Relaxed structures from a DFT study of interstitial Li at the coherent twin boundary on (111) in BN (F-43m)

They can include metastable forms and reference structures, such as a clean host or a free molecule. Learned potentials proposed many of the starting structures, and made any amorphous part.

A guest at one site (B192LiN192, charge +1), relaxed in r2SCAN:
385
Lattice="7.6573 -4.4209 0 0 8.8419 0 0 0 33.382" pbc="T T T"
B 6.373 -2.215 0.002
B 2.552 -0.073 0.05
B 5.132 -0.016 0.01
B 7.656 0.009 0.002
B 1.213 2.247 0.05
B 3.892 2.247 0.05
B 6.389 2.206 0.002
B 5.105 4.43 0.002
B 7.63 4.405 0.01
B 2.552 4.452 0.01
B 1.269 6.626 0.002
B 3.836 6.626 0.002
N 3.83 -2.211 1.56
N 6.38 -2.212 1.56
N 2.552 -0.009 1.57
N 5.11 -0.004 1.563
N 1.269 2.214 1.57
N 3.836 2.214 1.57
N 6.382 2.209 1.56
N 0.001 4.422 1.56
N 2.552 4.427 1.563
N 5.104 4.422 1.56
N 7.651 4.417 1.563
N 1.274 6.631 1.56
B 7.647 -2.951 2.097
B 5.105 -2.948 2.091
B 3.837 -0.744 2.097
B 6.384 -0.739 2.092
B 2.552 1.473 2.091
B 5.115 1.47 2.097
B 1.274 3.694 2.097
B 3.83 3.694 2.097
B 6.378 3.682 2.092
B 0 5.894 2.091
B 2.552 5.898 2.092
B 1.268 8.098 2.097
N 5.105 -2.948 3.642
N 7.655 -2.949 3.643
N 3.83 -0.738 3.643
N 6.383 -0.738 3.643
N 2.552 1.473 3.638
N 5.106 1.472 3.643
N 1.276 3.686 3.643
N 3.828 3.686 3.643
N 6.379 3.683 3.643
N 0 5.894 3.642
N 2.552 5.896 3.643
N 1.274 8.104 3.643
B 2.552 -1.474 4.172
B 5.106 -1.475 4.172
B 1.275 0.736 4.171
B 3.83 0.736 4.171
B 6.383 0.736 4.172
B -0.001 2.947 4.172
B 2.552 2.949 4.171
B 5.105 2.947 4.172
B 7.655 2.946 4.172
B 1.276 5.159 4.172
B 3.828 5.159 4.172
B 6.379 5.157 4.172
N 2.552 -1.474 5.723
N 5.105 -1.474 5.723
N 1.276 0.737 5.721
N 3.828 0.737 5.721
N 6.381 0.736 5.723
N 0 2.947 5.723
N 2.552 2.947 5.721
N 5.104 2.947 5.723
N 1.276 5.158 5.723
N 3.828 5.158 5.723
N 6.38 5.157 5.723
N -0.001 7.368 5.723
B -0.001 0 6.25
B 2.552 0 6.249
B 5.105 0 6.25
B 1.276 2.21 6.249
B 3.828 2.21 6.249
B 2.552 4.421 6.25
B 3.829 -2.211 6.25
B 6.381 -2.211 6.25
B 6.381 2.21 6.25
B 0 4.421 6.25
B 5.104 4.421 6.25
B 1.276 6.631 6.25
N 3.828 -2.211 7.802
N 6.381 -2.211 7.802
N 0 0 7.802
N 2.552 0 7.802
N 5.105 0 7.802
N 1.276 2.21 7.802
N 3.828 2.21 7.802
N 6.381 2.21 7.802
N 0 4.421 7.802
N 2.552 4.421 7.802
N 5.105 4.421 7.802
N 1.276 6.631 7.802
B 5.105 -2.948 8.332
B 1.276 -0.737 8.332
B 3.828 -0.737 8.332
B 6.381 -0.737 8.332
B 0 1.473 8.332
B 2.552 1.473 8.332
B 5.105 1.473 8.332
B 1.276 3.684 8.332
B 3.828 3.684 8.332
B 6.381 3.684 8.332
B 0 5.894 8.332
B 2.552 5.894 8.332
N 5.105 -2.948 9.9
N 1.276 -0.737 9.9
N 3.828 -0.737 9.9
N 6.381 -0.737 9.9
N 0 1.473 9.9
N 2.552 1.473 9.899
N 5.105 1.473 9.9
N 1.276 3.684 9.9
N 3.828 3.684 9.9
N 6.381 3.684 9.9
N 0 5.894 9.9
N 2.552 5.894 9.9
B 3.828 -2.211 10.426
B 6.381 -2.211 10.426
B 0 0 10.426
B 2.552 0 10.426
B 5.105 0 10.426
B 1.276 2.21 10.426
B 3.828 2.21 10.426
B 6.381 2.21 10.426
B 0 4.421 10.426
B 2.552 4.421 10.426
B 5.105 4.421 10.426
B 1.276 6.631 10.426
N 3.828 -2.211 11.983
N 6.381 -2.211 11.983
N 0 0 11.983
N 2.552 0 11.983
N 5.105 0 11.983
N 1.276 2.21 11.983
N 3.828 2.21 11.983
N 6.381 2.21 11.983
N 0 4.421 11.983
N 2.552 4.421 11.983
N 5.105 4.421 11.983
N 1.276 6.631 11.983
B 6.381 -3.684 12.505
B 2.552 -1.474 12.505
B 5.105 -1.474 12.505
B 1.276 0.737 12.505
B 3.828 0.737 12.505
B 6.381 0.737 12.505
B 0 2.947 12.505
B 2.552 2.947 12.505
B 5.105 2.947 12.505
B 1.276 5.157 12.505
B 3.828 5.157 12.505
B 0 7.368 12.505
N 6.381 -3.684 14.064
N 2.552 -1.474 14.064
N 5.105 -1.474 14.064
N 1.276 0.737 14.064
N 3.828 0.737 14.064
N 6.381 0.737 14.064
N 0 2.947 14.064
N 2.552 2.947 14.064
N 5.105 2.947 14.064
N 1.276 5.157 14.064
N 3.828 5.157 14.064
N 0 7.368 14.064
B 5.105 -2.948 14.585
B 1.276 -0.737 14.585
B 3.828 -0.737 14.585
B 6.381 -0.737 14.585
B 0 1.473 14.585
B 2.552 1.473 14.585
B 5.105 1.473 14.585
B 1.276 3.684 14.585
B 3.828 3.684 14.585
B 6.381 3.684 14.585
B 0 5.894 14.585
B 2.552 5.894 14.585
N 5.105 -2.948 16.146
N 1.276 -0.737 16.146
N 3.828 -0.737 16.146
N 6.381 -0.737 16.146
N 0 1.473 16.146
N 2.552 1.473 16.146
N 5.105 1.473 16.146
N 1.276 3.684 16.146
N 3.828 3.684 16.146
N 6.381 3.684 16.146
N 0 5.894 16.146
N 2.552 5.894 16.146
B 3.828 -2.211 16.665
B 6.381 -2.211 16.665
B 0 0 16.665
B 2.552 0 16.665
B 5.105 0 16.665
B 1.276 2.21 16.665
B 3.828 2.21 16.665
B 6.381 2.21 16.665
B 0 4.421 16.665
B 2.552 4.421 16.665
B 5.105 4.421 16.665
B 1.276 6.631 16.665
N 3.828 -2.211 18.229
N 6.381 -2.211 18.229
N 0 0 18.229
N 2.552 0 18.229
N 5.105 0 18.229
N 1.276 2.21 18.229
N 3.828 2.21 18.229
N 6.381 2.21 18.229
N 0 4.421 18.229
N 2.552 4.421 18.229
N 5.105 4.421 18.229
N 1.276 6.631 18.229
B 6.381 -3.684 18.746
B 2.552 -1.474 18.746
B 5.105 -1.474 18.746
B 1.276 0.737 18.746
B 3.828 0.737 18.746
B 6.381 0.737 18.746
B 0 2.947 18.746
B 2.552 2.947 18.746
B 5.105 2.947 18.746
B 1.276 5.158 18.746
B 3.828 5.158 18.746
B 0 7.368 18.746
N 6.381 -3.684 20.312
N 2.552 -1.474 20.312
N 5.105 -1.474 20.312
N 1.276 0.737 20.313
N 3.828 0.737 20.313
N 6.381 0.737 20.312
N 0 2.947 20.312
N 2.552 2.947 20.313
N 5.105 2.947 20.312
N 1.276 5.158 20.312
N 3.828 5.158 20.312
N 0 7.368 20.312
B 5.105 -2.947 20.828
B 1.276 -0.737 20.828
B 3.828 -0.737 20.828
B 6.381 -0.737 20.828
B 0 1.473 20.828
B 2.552 1.473 20.828
B 5.105 1.473 20.828
B 1.276 3.684 20.828
B 3.828 3.684 20.828
B 6.381 3.684 20.828
B 0 5.894 20.828
B 2.552 5.894 20.828
N 5.105 -2.947 22.396
N 1.276 -0.737 22.396
N 3.828 -0.737 22.396
N 6.381 -0.737 22.396
N 0 1.473 22.396
N 2.552 1.473 22.397
N 5.105 1.473 22.396
N 1.276 3.684 22.396
N 3.828 3.684 22.396
N 6.381 3.684 22.396
N 0 5.894 22.396
N 2.552 5.894 22.396
B 3.828 -2.211 22.91
B 6.381 -2.211 22.91
B 0 0 22.91
B 2.552 0 22.91
B 5.105 0 22.91
B 1.276 2.21 22.91
B 3.828 2.21 22.91
B 6.381 2.21 22.91
B 0 4.421 22.91
B 2.552 4.421 22.91
B 5.105 4.421 22.91
B 1.276 6.631 22.91
N 3.828 -2.211 24.48
N 6.381 -2.211 24.48
N 0 0 24.48
N 2.552 0 24.48
N 5.105 0 24.48
N 1.276 2.21 24.48
N 3.829 2.21 24.48
N 6.381 2.21 24.48
N 0 4.421 24.48
N 2.552 4.421 24.48
N 5.105 4.421 24.48
N 1.276 6.631 24.48
B 6.381 -3.684 24.997
B 5.104 -1.474 24.997
B 7.656 -1.473 24.996
B 1.276 0.736 24.996
B 3.829 0.736 24.996
B 6.381 0.737 24.997
B 2.552 2.947 24.996
B 5.105 2.947 24.996
B 1.276 5.157 24.997
B 3.829 5.157 24.997
B 0 7.368 24.997
B 2.552 7.367 24.996
N 6.381 -3.684 26.583
N 5.104 -1.474 26.583
N 7.656 -1.473 26.582
N 1.275 0.736 26.582
N 3.829 0.736 26.582
N 6.381 0.737 26.583
N 2.552 2.948 26.582
N 5.106 2.948 26.582
N 1.276 5.157 26.583
N 3.829 5.157 26.583
N 0 7.368 26.583
N 2.552 7.367 26.582
B 6.38 -2.21 27.096
B 2.552 -0.003 27.092
B 5.106 -0.001 27.096
B 7.656 0.001 27.096
B 1.274 2.211 27.092
B 3.831 2.211 27.092
B 6.382 2.211 27.096
B 2.552 4.422 27.096
B 5.106 4.421 27.096
B 7.656 4.42 27.096
B 1.276 6.63 27.096
B 3.829 6.63 27.096
N 6.379 -2.21 28.671
N 2.552 -0.004 28.666
N 5.106 -0.001 28.671
N 7.656 0.001 28.671
N 1.273 2.212 28.666
N 3.831 2.212 28.666
N 6.382 2.211 28.671
N 2.552 4.423 28.671
N 5.106 4.422 28.671
N 7.655 4.42 28.671
N 1.276 6.63 28.671
N 3.829 6.63 28.671
B 5.105 -2.948 29.186
B 7.651 -2.947 29.176
B 3.831 -0.743 29.176
B 6.383 -0.738 29.186
B 2.552 1.473 29.154
B 5.111 1.474 29.176
B 1.272 3.689 29.176
B 3.832 3.689 29.176
B 6.379 3.683 29.186
B 0 5.894 29.186
B 2.552 5.896 29.186
B 1.273 8.099 29.176
N 2.552 1.473 30.71
N 7.645 -2.95 30.755
N 5.105 -2.948 30.764
N 3.837 -0.747 30.755
N 6.386 -0.74 30.765
N 5.117 1.471 30.755
N 1.272 3.696 30.755
N 3.832 3.696 30.755
N 6.376 3.681 30.765
N 0 5.894 30.764
N 2.552 5.9 30.765
N 1.267 8.095 30.755
B 1.211 0.699 31.23
B 3.893 0.699 31.23
B 2.552 3.022 31.23
B 5.115 -1.483 31.285
B 7.656 -1.473 31.283
B 6.393 0.732 31.285
B 5.106 2.948 31.283
B 7.647 2.938 31.285
B 1.274 5.171 31.285
B 3.831 5.171 31.285
B 6.368 5.153 31.285
B 2.552 7.366 31.283
Li 2.552 1.473 32.328
N 5.108 -1.479 32.854
N 7.647 -1.468 32.857
N 1.233 0.712 32.871
N 3.872 0.712 32.871
N 6.387 0.736 32.854
N 7.653 2.942 32.854
N 2.552 2.997 32.871
N 5.115 2.953 32.857
N 1.274 5.163 32.854
N 3.831 5.163 32.854
N 6.375 5.157 32.854
N 2.552 7.356 32.857

A guest at one site (B192LiN192, charge +1), relaxed in r2SCAN:
385
Lattice="7.6573 -4.4209 0 0 8.8419 0 0 0 33.382" pbc="T T T"
Li 0 1.474 0.516
N 6.366 -2.202 1.566
N 2.553 0 1.554
N 5.103 0.002 1.554
N 1.291 2.219 1.566
N 3.831 2.211 1.554
N 6.38 2.208 1.554
N 0 4.422 1.554
N 2.554 4.423 1.554
N 5.104 4.421 1.554
N 1.277 6.629 1.554
N 3.826 6.632 1.554
N 0 8.824 1.566
B 3.829 -0.737 2.084
B 6.377 -0.723 2.089
B 2.566 1.469 2.089
B 5.105 1.474 2.085
B 1.28 3.698 2.089
B 3.828 3.684 2.084
B 6.37 3.674 2.089
B 0 5.896 2.084
B 2.552 5.894 2.085
B 5.09 5.89 2.089
B 1.287 8.095 2.089
B 0 1.474 2.211
N 1.278 -0.738 3.642
N 3.83 -0.738 3.639
N 6.381 -0.735 3.642
N 2.554 1.472 3.642
N 5.105 1.474 3.64
N 1.275 3.686 3.642
N 3.827 3.683 3.639
N 6.379 3.683 3.642
N 0 5.896 3.639
N 2.552 5.894 3.64
N 5.103 5.893 3.642
N 0 1.474 3.682
B 2.555 -1.476 4.171
B 5.103 -1.473 4.171
B 1.29 0.728 4.186
B 3.832 0.735 4.171
B 6.381 0.74 4.171
B 2.554 2.948 4.171
B 5.102 2.945 4.171
B 0 2.964 4.186
B 6.367 5.149 4.186
B 1.276 5.161 4.171
B 3.825 5.156 4.171
B 0 7.367 4.171
N 2.553 -1.474 5.723
N 5.105 -1.474 5.722
N 1.279 0.735 5.728
N 3.829 0.736 5.723
N 6.381 0.738 5.723
N 2.552 2.947 5.722
N 5.103 2.947 5.723
N 0 2.951 5.728
N 1.276 5.159 5.723
N 3.827 5.157 5.723
N 6.378 5.156 5.728
N 0 7.368 5.722
B 6.379 -2.209 6.254
B 2.555 -0.002 6.254
B 5.105 0 6.251
B 1.278 2.212 6.254
B 3.828 2.21 6.251
B 6.38 2.211 6.251
B 0 4.425 6.254
B 2.552 4.421 6.251
B 5.101 4.419 6.254
B 1.277 6.632 6.251
B 3.828 6.631 6.251
B 0 8.839 6.254
N 3.829 -2.211 7.803
N 6.381 -2.21 7.804
N 0 0 7.804
N 2.553 -0.001 7.804
N 5.105 0 7.803
N 1.276 2.211 7.804
N 3.828 2.21 7.803
N 6.381 2.211 7.803
N 0 4.422 7.804
N 2.552 4.421 7.803
N 5.103 4.42 7.804
N 1.276 6.632 7.803
B 5.104 -2.948 8.335
B 1.276 -0.737 8.335
B 3.829 -0.737 8.335
B 6.381 -0.736 8.335
B 0 1.474 8.335
B 2.553 1.473 8.335
B 5.105 1.474 8.335
B 1.276 3.685 8.335
B 3.828 3.684 8.335
B 6.38 3.684 8.335
B 0 5.895 8.335
B 2.552 5.895 8.335
N 5.105 -2.947 9.901
N 1.276 -0.737 9.901
N 3.829 -0.737 9.901
N 6.381 -0.737 9.901
N 0 1.474 9.901
N 2.552 1.473 9.901
N 5.105 1.474 9.901
N 1.276 3.684 9.901
N 3.828 3.684 9.901
N 6.381 3.684 9.901
N 0 5.895 9.901
N 2.552 5.895 9.901
B 3.828 -2.211 10.429
B 6.381 -2.211 10.429
B 0 0 10.429
B 2.552 0 10.429
B 5.105 0 10.429
B 1.276 2.21 10.429
B 3.828 2.21 10.429
B 6.381 2.21 10.429
B 0 4.421 10.429
B 2.552 4.421 10.429
B 5.104 4.421 10.429
B 1.276 6.631 10.429
N 3.828 -2.211 11.984
N 6.381 -2.211 11.984
N 0 0 11.984
N 2.552 0 11.984
N 5.105 0 11.984
N 1.276 2.21 11.984
N 3.828 2.21 11.984
N 6.381 2.21 11.984
N 0 4.421 11.984
N 2.552 4.421 11.984
N 5.105 4.421 11.984
N 1.276 6.631 11.984
B 6.381 -3.684 12.507
B 2.552 -1.474 12.508
B 5.105 -1.474 12.508
B 1.276 0.737 12.507
B 3.828 0.737 12.508
B 6.381 0.737 12.508
B 0 2.947 12.507
B 2.552 2.947 12.508
B 5.105 2.947 12.508
B 1.276 5.158 12.508
B 3.828 5.158 12.508
B 0 7.368 12.508
N 6.381 -3.684 14.065
N 2.552 -1.474 14.065
N 5.105 -1.474 14.065
N 1.276 0.737 14.065
N 3.828 0.737 14.065
N 6.381 0.737 14.065
N 0 2.947 14.065
N 2.552 2.947 14.065
N 5.105 2.947 14.065
N 1.276 5.158 14.065
N 3.828 5.158 14.065
N 0 7.368 14.065
B 5.105 -2.947 14.587
B 1.276 -0.737 14.587
B 3.828 -0.737 14.587
B 6.381 -0.737 14.587
B 0 1.474 14.587
B 2.552 1.474 14.587
B 5.105 1.474 14.587
B 1.276 3.684 14.587
B 3.828 3.684 14.587
B 6.381 3.684 14.587
B 0 5.895 14.587
B 2.552 5.895 14.587
N 5.105 -2.947 16.147
N 1.276 -0.737 16.147
N 3.828 -0.737 16.147
N 6.381 -0.737 16.147
N 0 1.474 16.147
N 2.552 1.474 16.147
N 5.105 1.474 16.147
N 1.276 3.684 16.147
N 3.828 3.684 16.147
N 6.381 3.684 16.147
N 0 5.895 16.147
N 2.552 5.895 16.147
B 3.828 -2.211 16.667
B 6.381 -2.211 16.667
B 0 0 16.667
B 2.552 0 16.667
B 5.105 0 16.667
B 1.276 2.21 16.667
B 3.828 2.21 16.667
B 6.381 2.21 16.667
B 0 4.421 16.667
B 2.552 4.421 16.667
B 5.105 4.421 16.667
B 1.276 6.631 16.667
N 3.828 -2.211 18.23
N 6.381 -2.211 18.23
N 0 0 18.23
N 2.552 0 18.23
N 5.105 0 18.23
N 1.276 2.21 18.23
N 3.828 2.21 18.23
N 6.381 2.21 18.23
N 0 4.421 18.23
N 2.552 4.421 18.23
N 5.105 4.421 18.23
N 1.276 6.631 18.23
B 6.381 -3.684 18.748
B 2.552 -1.474 18.748
B 5.105 -1.474 18.748
B 1.276 0.737 18.748
B 3.828 0.737 18.748
B 6.381 0.737 18.748
B 0 2.947 18.748
B 2.552 2.947 18.748
B 5.105 2.947 18.748
B 1.276 5.158 18.748
B 3.828 5.158 18.748
B 0 7.368 18.748
N 6.381 -3.684 20.313
N 2.552 -1.474 20.313
N 5.105 -1.474 20.313
N 1.276 0.737 20.313
N 3.828 0.737 20.313
N 6.381 0.737 20.313
N 0 2.947 20.313
N 2.552 2.947 20.313
N 5.105 2.947 20.313
N 1.276 5.158 20.313
N 3.828 5.158 20.313
N 0 7.368 20.313
B 5.105 -2.947 20.829
B 1.276 -0.737 20.829
B 3.828 -0.737 20.829
B 6.381 -0.737 20.829
B 0 1.474 20.829
B 2.552 1.474 20.829
B 5.105 1.474 20.829
B 1.276 3.684 20.829
B 3.828 3.684 20.829
B 6.381 3.684 20.829
B 0 5.895 20.829
B 2.552 5.895 20.83
N 5.105 -2.947 22.396
N 1.276 -0.737 22.396
N 3.828 -0.737 22.396
N 6.381 -0.737 22.396
N 0 1.474 22.396
N 2.552 1.474 22.396
N 5.105 1.474 22.396
N 1.276 3.684 22.396
N 3.828 3.684 22.396
N 6.381 3.684 22.396
N 0 5.895 22.396
N 2.552 5.895 22.396
B 3.828 -2.21 22.911
B 6.381 -2.21 22.911
B 0 0 22.911
B 2.552 0 22.911
B 5.105 0 22.911
B 1.276 2.21 22.911
B 3.828 2.21 22.911
B 6.381 2.21 22.911
B 0 4.421 22.911
B 2.552 4.421 22.911
B 5.105 4.421 22.911
B 1.276 6.631 22.911
N 3.828 -2.21 24.48
N 6.381 -2.21 24.48
N 0 0 24.48
N 2.552 0 24.48
N 5.105 0 24.48
N 1.276 2.21 24.48
N 3.828 2.21 24.48
N 6.381 2.21 24.48
N 0 4.421 24.48
N 2.552 4.421 24.48
N 5.105 4.421 24.48
N 1.276 6.631 24.48
B 6.381 -3.684 24.998
B 2.552 -1.474 24.998
B 5.105 -1.474 24.998
B 1.276 0.737 24.998
B 3.828 0.737 24.998
B 6.381 0.737 24.998
B 0 2.947 24.998
B 2.552 2.947 24.998
B 5.105 2.947 24.998
B 1.276 5.158 24.998
B 3.828 5.158 24.998
B 0 7.368 24.998
N 6.381 -3.684 26.582
N 2.552 -1.474 26.582
N 5.104 -1.474 26.582
N 1.276 0.737 26.582
N 3.828 0.737 26.582
N 6.381 0.737 26.582
N 0 2.947 26.582
N 2.552 2.947 26.582
N 5.105 2.947 26.582
N 1.276 5.158 26.582
N 3.828 5.158 26.582
N 0 7.368 26.582
B 3.828 -2.21 27.096
B 6.381 -2.21 27.096
B 0 0 27.096
B 2.552 0 27.096
B 5.104 0 27.096
B 1.276 2.21 27.096
B 3.829 2.211 27.096
B 6.381 2.21 27.096
B 0 4.421 27.096
B 2.552 4.421 27.096
B 5.105 4.421 27.096
B 1.276 6.631 27.096
N 3.828 -2.21 28.669
N 6.381 -2.21 28.669
N 0 0 28.669
N 2.551 0 28.668
N 5.104 0 28.669
N 1.276 2.211 28.669
N 3.829 2.211 28.669
N 6.381 2.21 28.669
N 0 4.42 28.668
N 2.553 4.421 28.669
N 5.105 4.421 28.668
N 1.276 6.631 28.669
B 5.104 -2.947 29.178
B 3.826 -0.736 29.179
B 6.38 -0.736 29.178
B 0 1.474 29.178
B 2.553 1.474 29.178
B 5.105 1.474 29.181
B 1.277 3.685 29.178
B 3.831 3.685 29.179
B 6.381 3.683 29.178
B 0 5.892 29.179
B 2.552 5.895 29.181
B 1.276 8.104 29.178
N 5.103 -2.945 30.755
N 3.824 -0.734 30.754
N 6.378 -0.736 30.755
N 0 1.474 30.757
N 2.554 1.476 30.755
N 5.105 1.474 30.758
N 1.279 3.685 30.755
N 3.833 3.687 30.754
N 6.382 3.682 30.755
N 0 5.89 30.754
N 2.552 5.895 30.758
N 1.275 8.102 30.755
B 5.094 -1.468 31.253
B 1.279 0.735 31.258
B 3.829 0.739 31.271
B 6.379 0.737 31.271
B 5.106 2.946 31.271
B 0 2.951 31.258
B 2.562 2.953 31.253
B 1.278 5.157 31.271
B 3.828 5.16 31.271
B 6.377 5.156 31.258
B 0 7.356 31.253
B 2.551 7.366 31.271
N 5.071 -1.454 32.834
N 1.29 0.729 32.835
N 3.828 0.742 32.848
N 6.377 0.734 32.848
N 5.109 2.945 32.848
N 0 2.964 32.835
N 2.586 2.967 32.834
N 6.367 5.15 32.835
N 1.28 5.155 32.848
N 3.829 5.163 32.848
N 0 7.329 32.834
N 2.548 7.366 32.848
B 6.275 -2.15 33.325
B 1.382 2.271 33.325
B 0 8.72 33.325
B 2.563 -0.007 33.372
B 5.096 0.017 33.372
B 3.847 2.21 33.372
B 6.371 2.195 33.372
B 0 4.434 33.372
B 2.561 4.438 33.372
B 5.093 4.414 33.372
B 1.286 6.615 33.372
B 3.81 6.63 33.372
